Relaxed structures: Fm-3m KF(100) on I-42d SiO2(100)

8 cells of KF(100) on 3 of SiO2(100), with [011] along [001]; the film is strained by −1.8% and −2.2% in the plane and +0.9% along its normal. The learned potential PET-MAD placed the film on the substrate, for up to three pairs of terminations. DFT then relaxed up to 6 Å on each side of the interface, with the rest of the substrate held and the rest of the film rigid, and the same atoms of each slab alone.

The interface (56 F, 56 K, 96 O and 48 Si atoms), relaxed in r2SCAN+rVV10:
256
Lattice="0 7.2981 0 -14.6569 0 0 0 0 51.2" pbc="T T F"
O -10.569 0.757 6.653
O -5.684 0.757 6.653
O -0.798 0.757 6.653
O -13.589 2.741 7.328
O -8.704 2.741 7.328
O -3.818 2.741 7.328
Si -9.939 1.635 7.712
Si -5.054 1.635 7.712
Si -0.168 1.635 7.712
Si -12.487 3.279 8.291
Si -7.601 3.279 8.291
Si -2.716 3.279 8.291
O -11.031 2.753 8.441
O -6.146 2.753 8.441
O -1.26 2.753 8.441
O -14.115 1.015 9.089
O -9.229 1.015 9.089
O -4.343 1.015 9.089
O -12.794 4.591 9.111
O -7.909 4.591 9.111
O -3.023 4.591 9.111
O -10.913 6.358 9.768
O -6.028 6.358 9.768
O -1.142 6.358 9.768
Si -14.616 0.046 10.276
Si -9.73 0.046 10.276
Si -4.845 0.046 10.276
Si -12.168 5.525 10.32
Si -7.282 5.525 10.32
Si -2.396 5.525 10.32
O -13.365 6.47 10.811
O -8.48 6.47 10.811
O -3.594 6.47 10.811
O -10.299 0.913 11.516
O -5.414 0.913 11.516
O -0.528 0.913 11.516
O -11.689 4.554 11.509
O -6.803 4.554 11.509
O -1.917 4.554 11.509
O -13.435 2.737 12.215
O -8.55 2.737 12.215
O -3.664 2.737 12.215
Si -9.771 1.825 12.742
Si -4.886 1.825 12.742
Si 0 1.825 12.742
Si -12.214 3.649 12.742
Si -7.329 3.649 12.742
Si -2.443 3.649 12.742
O -10.993 2.737 13.269
O -6.107 2.737 13.269
O -1.221 2.737 13.269
O -14.13 0.912 13.963
O -9.244 0.912 13.963
O -4.359 0.912 13.963
O -12.741 4.561 13.963
O -7.856 4.561 13.963
O -2.97 4.561 13.963
O -10.993 6.386 14.658
O -6.107 6.386 14.658
O -1.221 6.386 14.658
Si -9.771 0 15.185
Si -4.886 0 15.185
Si 0 0 15.185
Si -12.214 5.474 15.185
Si -7.329 5.474 15.185
Si -2.443 5.474 15.185
O -13.435 6.386 15.712
O -8.55 6.386 15.712
O -3.664 6.386 15.712
O -10.299 0.912 16.406
O -5.413 0.912 16.406
O -0.527 0.912 16.406
O -11.687 4.561 16.406
O -6.801 4.561 16.406
O -1.916 4.561 16.406
O -13.435 2.737 17.1
O -8.55 2.737 17.1
O -3.664 2.737 17.1
Si -9.771 1.825 17.628
Si -4.886 1.825 17.628
Si 0 1.825 17.628
Si -12.214 3.649 17.628
Si -7.329 3.649 17.628
Si -2.443 3.649 17.628
O -10.993 2.737 18.155
O -6.107 2.737 18.155
O -1.221 2.737 18.155
O -14.13 0.912 18.849
O -9.244 0.912 18.849
O -4.359 0.912 18.849
O -12.741 4.561 18.849
O -7.856 4.561 18.849
O -2.97 4.561 18.849
O -10.993 6.386 19.543
O -6.107 6.386 19.543
O -1.221 6.386 19.543
Si -9.771 0 20.07
Si -4.886 0 20.07
Si 0 0 20.07
Si -12.214 5.474 20.07
Si -7.329 5.474 20.07
Si -2.443 5.474 20.07
O -13.427 6.392 20.594
O -8.556 6.383 20.612
O -3.667 6.384 20.592
O -10.283 0.931 21.29
O -5.414 0.896 21.308
O -0.527 0.879 21.315
O -11.691 4.539 21.28
O -6.796 4.554 21.276
O -1.903 4.561 21.277
O -3.726 2.799 21.915
O -13.495 2.74 21.972
O -8.609 2.842 22.06
Si -0.059 1.835 22.529
Si -9.823 1.894 22.492
Si -4.899 1.863 22.499
Si -12.286 3.661 22.506
Si -7.326 3.712 22.544
Si -2.496 3.681 22.497
O -11.072 2.724 23.047
O -6.155 2.728 23.035
O -1.304 2.723 23.016
O -9.267 0.926 23.714
O -12.815 4.615 23.675
O -3.042 4.603 23.685
O -7.786 4.713 23.721
O -14.182 1 23.811
O -4.312 1.035 23.756
O -1.265 6.402 24.322
O -11.084 6.407 24.384
O -6.154 6.627 24.457
Si -9.632 6.927 24.524
Si -4.804 0.059 24.937
Si -0.036 7.23 24.906
Si -12.263 5.335 25.033
Si -2.414 5.39 24.979
Si -7.144 5.454 25.055
O -8.552 6.349 25.488
O -13.445 6.391 25.467
O -3.619 6.429 25.46
F -0.534 0.729 26.224
F -5.164 0.95 26.228
O -11.706 4.468 26.175
O -6.572 4.627 26.211
O -1.882 4.553 26.167
K -12.987 3.03 27.954
K -6.16 2.952 28.098
K -2.195 2.991 28.089
K -2.237 6.117 28.249
F -11.522 0.98 28.448
K -9.648 2.845 28.437
K -6.116 6.243 28.384
K -13.075 6.267 28.373
F -7.748 0.962 28.535
K -9.626 6.429 28.541
F -4.127 4.53 28.671
F -0.302 4.549 28.721
F -7.912 4.607 28.855
F -11.357 4.623 28.968
F -2.286 6.561 30.91
F -2.284 2.748 30.985
K -11.457 1.028 31.128
F -13.338 6.519 31.144
F -5.893 6.498 31.141
K -7.782 1.02 31.151
F -5.907 2.808 31.227
K -4.112 4.631 31.185
K -0.442 4.634 31.21
K -4.145 1.018 31.297
K -0.432 1.02 31.302
F -13.327 2.796 31.281
F -9.62 2.801 31.256
K -7.798 4.642 31.303
F -9.622 6.516 31.255
K -11.459 4.644 31.362
F -11.449 1.009 33.892
F -7.785 1.009 33.892
F -4.121 1.009 33.892
F -0.456 1.009 33.892
K -13.281 2.833 33.892
K -9.617 2.833 33.892
K -5.953 2.833 33.892
K -2.288 2.833 33.892
F -11.449 4.658 33.892
F -7.785 4.658 33.892
F -4.121 4.658 33.892
F -0.456 4.658 33.892
K -13.281 6.482 33.892
K -9.617 6.482 33.892
K -5.953 6.482 33.892
K -2.288 6.482 33.892
K -11.449 1.009 36.554
K -7.785 1.009 36.554
K -4.121 1.009 36.554
K -0.456 1.009 36.554
F -13.281 2.833 36.554
F -9.617 2.833 36.554
F -5.953 2.833 36.554
F -2.288 2.833 36.554
K -11.449 4.658 36.554
K -7.785 4.658 36.554
K -4.121 4.658 36.554
K -0.456 4.658 36.554
F -13.281 6.482 36.554
F -9.617 6.482 36.554
F -5.953 6.482 36.554
F -2.288 6.482 36.554
F -11.449 1.009 39.217
F -7.785 1.009 39.217
F -4.121 1.009 39.217
F -0.456 1.009 39.217
K -13.281 2.833 39.217
K -9.617 2.833 39.217
K -5.953 2.833 39.217
K -2.288 2.833 39.217
F -11.449 4.658 39.217
F -7.785 4.658 39.217
F -4.121 4.658 39.217
F -0.456 4.658 39.217
K -13.281 6.482 39.217
K -9.617 6.482 39.217
K -5.953 6.482 39.217
K -2.288 6.482 39.217
K -11.44 1.016 41.882
K -7.776 1.016 41.882
K -4.112 1.016 41.882
K -0.448 1.016 41.882
F -13.275 2.84 41.891
F -9.611 2.84 41.891
F -5.947 2.84 41.891
F -2.283 2.84 41.891
K -11.44 4.665 41.882
K -7.776 4.665 41.882
K -4.112 4.665 41.882
K -0.448 4.665 41.882
F -13.275 6.489 41.891
F -9.611 6.489 41.891
F -5.947 6.489 41.891
F -2.283 6.489 41.891
F -11.449 1.008 44.526
F -7.785 1.008 44.526
F -4.12 1.008 44.526
F -0.456 1.008 44.526
K -13.281 2.833 44.549
K -9.617 2.833 44.549
K -5.952 2.833 44.549
K -2.288 2.833 44.549
F -11.449 4.657 44.526
F -7.785 4.657 44.526
F -4.12 4.657 44.526
F -0.456 4.657 44.526
K -13.281 6.482 44.549
K -9.617 6.482 44.549
K -5.952 6.482 44.549
K -2.288 6.482 44.549

The strained slab of Fm-3m KF(100) alone (56 F and 56 K atoms), relaxed in r2SCAN+rVV10:
112
Lattice="0 7.2981 0 -14.6569 0 0 0 0 30.24" pbc="T T F"
F -11.481 1.071 7.147
F -7.816 1.069 7.148
F -4.153 1.068 7.148
F -0.489 1.068 7.149
K -13.312 2.899 7.119
K -9.65 2.893 7.125
K -5.983 2.891 7.126
K -2.319 2.894 7.132
F -11.48 4.721 7.148
F -7.816 4.716 7.149
F -4.151 4.716 7.149
F -0.486 4.722 7.146
K -13.314 6.546 7.125
K -9.646 6.544 7.126
K -5.985 6.539 7.123
K -2.321 6.543 7.12
K -11.479 1.075 9.802
K -7.816 1.072 9.803
K -4.151 1.07 9.801
K -0.486 1.069 9.805
F -13.308 2.899 9.788
F -9.648 2.896 9.793
F -5.985 2.895 9.792
F -2.318 2.897 9.795
K -11.482 4.721 9.802
K -7.818 4.719 9.802
K -4.154 4.718 9.803
K -0.484 4.723 9.802
F -13.312 6.547 9.797
F -9.649 6.548 9.791
F -5.984 6.543 9.791
F -2.319 6.544 9.788
F -11.474 1.068 12.463
F -7.81 1.068 12.463
F -4.145 1.068 12.463
F -0.481 1.068 12.463
K -13.306 2.893 12.463
K -9.642 2.893 12.463
K -5.978 2.893 12.463
K -2.313 2.893 12.463
F -11.474 4.717 12.463
F -7.81 4.717 12.463
F -4.145 4.717 12.463
F -0.481 4.717 12.463
K -13.306 6.542 12.463
K -9.642 6.542 12.463
K -5.978 6.542 12.463
K -2.313 6.542 12.463
K -11.474 1.068 15.126
K -7.81 1.068 15.126
K -4.145 1.068 15.126
K -0.481 1.068 15.126
F -13.306 2.893 15.126
F -9.642 2.893 15.126
F -5.978 2.893 15.126
F -2.313 2.893 15.126
K -11.474 4.717 15.126
K -7.81 4.717 15.126
K -4.145 4.717 15.126
K -0.481 4.717 15.126
F -13.306 6.542 15.126
F -9.642 6.542 15.126
F -5.978 6.542 15.126
F -2.313 6.542 15.126
F -11.474 1.068 17.789
F -7.81 1.068 17.789
F -4.145 1.068 17.789
F -0.481 1.068 17.789
K -13.306 2.893 17.789
K -9.642 2.893 17.789
K -5.978 2.893 17.789
K -2.313 2.893 17.789
F -11.474 4.717 17.789
F -7.81 4.717 17.789
F -4.145 4.717 17.789
F -0.481 4.717 17.789
K -13.306 6.542 17.789
K -9.642 6.542 17.789
K -5.978 6.542 17.789
K -2.313 6.542 17.789
K -11.465 1.075 20.453
K -7.801 1.075 20.453
K -4.137 1.075 20.453
K -0.472 1.075 20.453
F -13.3 2.899 20.463
F -9.636 2.899 20.463
F -5.972 2.899 20.463
F -2.308 2.899 20.463
K -11.465 4.724 20.453
K -7.801 4.724 20.453
K -4.137 4.724 20.453
K -0.472 4.724 20.453
F -13.3 6.548 20.463
F -9.636 6.548 20.463
F -5.972 6.548 20.463
F -2.308 6.548 20.463
F -11.474 1.067 23.097
F -7.809 1.067 23.097
F -4.145 1.067 23.097
F -0.481 1.067 23.097
K -13.306 2.892 23.121
K -9.641 2.892 23.121
K -5.977 2.892 23.121
K -2.313 2.892 23.121
F -11.474 4.716 23.097
F -7.809 4.716 23.097
F -4.145 4.716 23.097
F -0.481 4.716 23.097
K -13.306 6.541 23.121
K -9.641 6.541 23.121
K -5.977 6.541 23.121
K -2.313 6.541 23.121
